Relaxed surfaces of CuYO2 (R-3m)

Miller indices refer to the conventional cell with roughly a = 3.5 Å, c = 17.1 Å. A slab's termination, or an adsorbate's site, needn't be the most stable one. Unless it was free, the lattice is the bulk crystal's, which may come from another functional.

A (01-12) slab (5 Cu, 10 O and 5 Y atoms), relaxed in r2SCAN+U:
20
Lattice="3.5242 0 0 0 6.0613 0 0 0 28.0249" pbc="T T F"
O 0 2.281 7.794
Y 1.762 1.147 8.365
Cu 0 4.003 8.355
O 0 5.758 8.847
O 1.762 1.24 10.558
Y 0 5.949 11.114
Cu 1.762 2.96 11.165
O 1.762 4.679 11.761
O 0 0.243 13.382
Cu 0 1.963 14.012
Y 1.762 4.994 14.012
O 0 3.683 14.643
O 1.762 5.309 16.264
Cu 1.762 0.967 16.86
Y 0 4.039 16.911
O 1.762 2.686 17.467
O 0 4.229 19.178
Y 1.762 2.78 19.66
Cu 0 5.985 19.67
O 0 1.646 20.231

A (01-18) slab (7 Cu, 14 O and 7 Y atoms), relaxed in r2SCAN+U:
28
Lattice="3.5242 0 0 0 9.9418 0 0 0 26.3346" pbc="T T F"
O 0 1.201 7.742
Y 1.762 2.48 8.135
O 0 3.958 8.272
Cu 1.762 6.485 8.693
O 1.762 8.283 9.324
Y 0 9.776 9.441
Cu 0 5.055 9.668
O 1.762 1.233 9.969
O 0 6.045 11.202
Cu 1.762 2.313 11.446
Y 1.762 7.52 11.515
O 0 8.904 11.632
O 1.762 3.486 12.856
Y 0 4.919 13.167
Cu 0 9.889 13.167
O 1.762 6.351 13.479
O 0 0.933 14.703
Y 1.762 2.317 14.819
Cu 1.762 7.524 14.889
O 0 3.792 15.133
O 1.762 8.604 16.366
Cu 0 4.782 16.667
Y 0 0.061 16.894
O 1.762 1.554 17.01
Cu 1.762 3.352 17.642
O 0 5.879 18.063
Y 1.762 7.357 18.2
O 0 8.636 18.593

A (1 1 -2 12) slab (10 Cu, 20 O and 10 Y atoms), relaxed in r2SCAN+U:
40
Lattice="6.1041 0 0 2.0347 9.0708 0 0 0 25.9" pbc="T T F"
O 2.724 0.991 7.908
O 4.028 5.83 8.291
Cu 1.632 2.475 8.423
Y 4.68 7.958 8.396
O 2.654 8.165 8.936
Y 2.059 6.103 9.146
Cu 3.731 1.713 9.25
O 1.002 4.068 9.26
O 6.094 6.928 9.796
Y 5.089 4.83 9.997
Cu 0.63 0.364 10.229
O 4.154 2.878 10.59
O 3.04 5.467 10.971
Cu 6.252 8.11 11.208
Y 2.017 3.462 11.307
O 0.923 1.525 11.607
O 6.131 4.27 12.036
Cu 2.996 6.579 12.433
Y 5.091 2.277 12.523
O 4.149 0.16 12.66
O 2.973 2.748 13.24
Y 2.03 0.631 13.377
Cu 6.16 5.4 13.467
O 3.025 7.708 13.864
O 6.198 1.383 14.293
Y 7.139 8.517 14.593
Cu 2.904 3.869 14.692
O 6.116 6.512 14.929
O 2.968 0.03 15.31
Cu 6.492 2.544 15.671
Y 4.067 7.149 15.903
O 3.062 5.051 16.104
Cu 3.39 1.195 16.65
O 2.05 7.91 16.64
Y 7.097 5.876 16.754
O 6.502 3.814 16.964
Cu 5.489 0.433 17.477
Y 4.476 4.021 17.504
O 5.129 6.149 17.609
O 4.397 1.917 17.991

A (01-15) slab (14 Cu, 28 O and 14 Y atoms), relaxed in r2SCAN+U:
56
Lattice="7.0484 0 0 1.7621 7.6469 0 0 0 31.2519" pbc="T T F"
Cu 1.725 7.03 8.671
O 7.068 4.135 8.811
O 3.492 4.201 8.762
O 7.03 1.28 8.879
O 3.542 1.428 8.88
Y 1.792 2.792 8.905
Y 5.247 2.847 8.928
Cu 3.364 5.606 9.878
Cu 7.198 5.566 9.901
Y 3.53 0.67 10.916
O 1.791 2.204 11.027
O 5.258 2.213 11.036
O 3.476 6.949 11.123
O 7.099 6.935 11.126
Y 7.047 0.842 11.158
Cu 1.796 3.58 12.229
Cu 5.252 3.567 12.255
O 3.525 0.194 13.22
O 7.05 0.189 13.316
Y 3.531 6.4 13.341
O 1.76 4.954 13.424
O 5.289 4.954 13.428
Y 7.043 6.405 13.358
Cu 3.523 1.562 14.438
Cu 7.051 1.554 14.519
O 3.526 5.802 15.54
Y 1.762 4.364 15.626
Y 5.286 4.364 15.626
O 7.047 5.821 15.568
O 3.525 2.908 15.684
O 7.047 2.926 15.712
Cu 3.522 7.175 16.733
Cu 7.049 7.167 16.814
O 1.764 3.775 17.828
O 5.283 3.775 17.824
O 1.76 0.893 17.936
Y 3.529 2.324 17.894
Y 7.042 2.329 17.911
O 5.286 0.888 18.032
Cu 1.728 5.149 19.023
Cu 5.321 5.162 18.997
Y 1.763 0.24 20.094
O 3.473 1.793 20.126
O 7.097 1.78 20.129
O 1.733 6.524 20.225
O 5.315 6.515 20.216
Y 5.281 0.412 20.335
Cu 7.208 3.123 21.374
Cu 3.374 3.163 21.351
Y 1.732 5.936 22.347
Y 5.325 5.882 22.324
O 3.504 4.594 22.441
O 7.031 7.301 22.372
O 3.543 7.449 22.373
O 7.081 4.528 22.49
Cu 1.799 1.699 22.58

A (0 2 -2 13) slab (22 Cu, 44 O and 22 Y atoms), relaxed in r2SCAN+U:
88
Lattice="7.0484 0 0 1.7621 17.4732 0 0 0 26.2703" pbc="T T F"
O 3.551 11.184 8.094
O 7.022 11.184 8.09
Y 1.762 12.506 8.347
Y 5.286 12.563 8.415
O 3.49 13.941 8.44
O 7.083 13.94 8.445
Cu 1.762 16.805 8.653
O 7.05 1.213 9.09
O 3.524 1.359 9.105
Y 1.785 2.677 9.305
Y 5.266 2.676 9.305
O 3.528 4.144 9.262
O 7.048 4.079 9.262
Cu 5.201 6.66 9.44
Cu 1.838 6.679 9.468
Cu 3.368 15.231 9.659
Cu 7.206 15.23 9.663
O 1.765 8.506 9.936
O 5.283 8.49 9.908
Y 3.53 10.029 9.898
Y 7.042 10.019 9.887
O 1.758 11.437 10.314
O 5.289 11.457 10.363
Cu 7.054 5.337 10.542
Cu 3.518 5.317 10.609
Y 3.525 0.307 11.044
O 3.476 16.423 11.053
O 7.098 16.424 11.056
Y 7.05 0.438 11.328
O 1.79 1.835 11.324
O 5.261 1.834 11.324
Cu 1.755 12.705 11.64
Cu 5.292 12.67 11.753
O 3.508 6.443 12.039
O 7.063 6.441 12
Y 5.289 7.945 12.143
Y 1.758 7.981 12.184
O 3.538 9.332 12.164
O 7.033 9.337 12.158
Cu 1.823 2.942 12.773
Cu 5.227 2.947 12.767
O 1.76 14.037 12.913
O 5.288 14.016 13.024
Y 3.538 15.486 13.133
Y 7.035 15.491 13.137
O 5.285 16.961 13.246
O 1.764 16.94 13.357
Cu 3.583 10.558 13.503
Cu 6.988 10.562 13.497
O 1.777 4.168 14.112
O 5.272 4.172 14.106
Y 7.052 5.523 14.086
Y 3.521 5.559 14.127
O 5.302 7.061 14.232
O 1.747 7.063 14.271
Cu 3.518 0.834 14.517
Cu 7.055 0.799 14.631
O 3.549 11.67 14.947
O 7.021 11.669 14.946
Y 1.761 13.066 14.943
Y 5.285 13.197 15.227
O 3.474 14.553 15.215
O 7.097 14.554 15.217
Cu 1.757 8.167 15.728
Cu 5.292 8.187 15.661
O 3.521 2.047 15.908
O 7.052 2.068 15.956
O 7.046 4.998 16.334
Y 1.769 3.485 16.383
Y 5.281 3.475 16.372
O 3.528 5.014 16.362
Cu 3.367 15.747 16.607
Cu 7.204 15.747 16.612
Cu 3.609 6.845 16.83
Cu 6.972 6.825 16.802
O 1.762 9.425 17.008
O 5.282 9.36 17.009
Y 3.544 10.828 16.966
Y 7.026 10.827 16.965
O 5.286 12.145 17.165
O 1.76 12.292 17.18
Cu 1.762 14.172 17.617
O 3.49 17.037 17.825
O 7.083 17.037 17.83
Y 3.524 0.941 17.855
Y 7.048 0.998 17.923
O 1.789 2.32 18.18
O 5.26 2.321 18.176

A (1 1 -2 15) slab (22 Cu, 44 O and 22 Y atoms), relaxed in r2SCAN+U:
88
Lattice="6.1041 0 0 -2.0347 20.9975 0 0 0 25.8412" pbc="T T F"
O 2.933 17.847 8.072
O 2.896 2.662 8.237
O 2.018 13.376 8.289
Cu 3.606 19.971 8.26
O 3.613 6.907 8.397
Y 2.716 15.413 8.398
Y 3.568 4.77 8.652
O 6.004 0.719 8.99
Cu 2.605 8.428 9.034
O 0.753 15.715 9.016
Cu 1.569 18.927 8.981
Y 0.942 2.834 9.16
O 1.558 4.875 9.265
O -0.945 11.696 9.252
Y 0.103 13.588 9.341
Cu 4.68 7.537 9.74
Cu 3.737 18.066 9.707
Y 3.955 1.431 9.775
Y 3.11 12.059 9.83
O 4.078 14.392 9.768
O 4.971 3.515 9.886
O 2.091 9.981 10.014
O 0.92 20.339 10.059
Cu 0.837 16.738 10.492
Cu 1.693 6.051 10.645
O 1.973 1.995 10.886
Y 0.032 10.585 10.91
O 1.159 12.628 10.999
Y -1.075 20.988 10.962
O 5.167 8.594 11.143
O 4.046 19.013 11.218
Cu 4.12 15.254 11.367
Cu 5.089 4.5 11.463
O 5.008 0.685 11.719
O 4.068 11.231 11.835
Y 3.067 9.184 12.005
Y 1.996 19.667 12.047
O 2.036 7.112 12.083
O 1.028 17.61 12.066
Cu 2.012 3.006 12.46
Cu 1.145 13.525 12.594
O 1.028 9.729 12.845
O -0.048 20.188 12.833
Y 0 7.615 12.921
Y -1.017 18.114 12.921
O 5.076 5.501 12.996
O 4.117 16.04 13.008
Cu 4.959 1.705 13.247
Cu 4.092 12.224 13.381
Y 3.037 6.046 13.836
O 4.068 8.118 13.758
Y 2.073 16.561 13.794
O 3.042 18.618 13.775
O 2.036 3.999 14.006
O 1.096 14.545 14.122
Cu 1.015 10.73 14.378
Cu -0.05 20.973 14.474
O 0.024 17.215 14.623
O 0.937 6.636 14.698
O 4.945 2.603 14.843
Y -0.032 4.645 14.931
Y -0.959 15.24 14.879
O 4.131 13.235 14.955
Cu 4.411 9.179 15.196
Cu 3.232 19.49 15.349
O 4.013 5.249 15.827
O 3.15 15.889 15.783
Y 2.994 3.171 16.011
O 1.133 11.715 15.956
O 2.026 0.838 16.073
Cu 1.424 7.693 16.101
Y 2.149 13.799 16.067
Cu 0.333 18.162 16.134
Y -0.103 1.642 16.501
O 0.945 3.534 16.589
O 4.546 10.356 16.576
Y -0.942 12.396 16.681
Cu 3.499 6.802 16.807
O 3.316 20.513 16.825
O 0.1 14.511 16.852
Cu 2.5 17.301 16.86
Y 2.536 10.46 17.189
O 2.491 8.323 17.444
Y 1.354 20.815 17.444
O 4.086 1.854 17.552
O 3.208 12.569 17.604
Cu 0.463 16.257 17.582
O 1.136 18.381 17.769
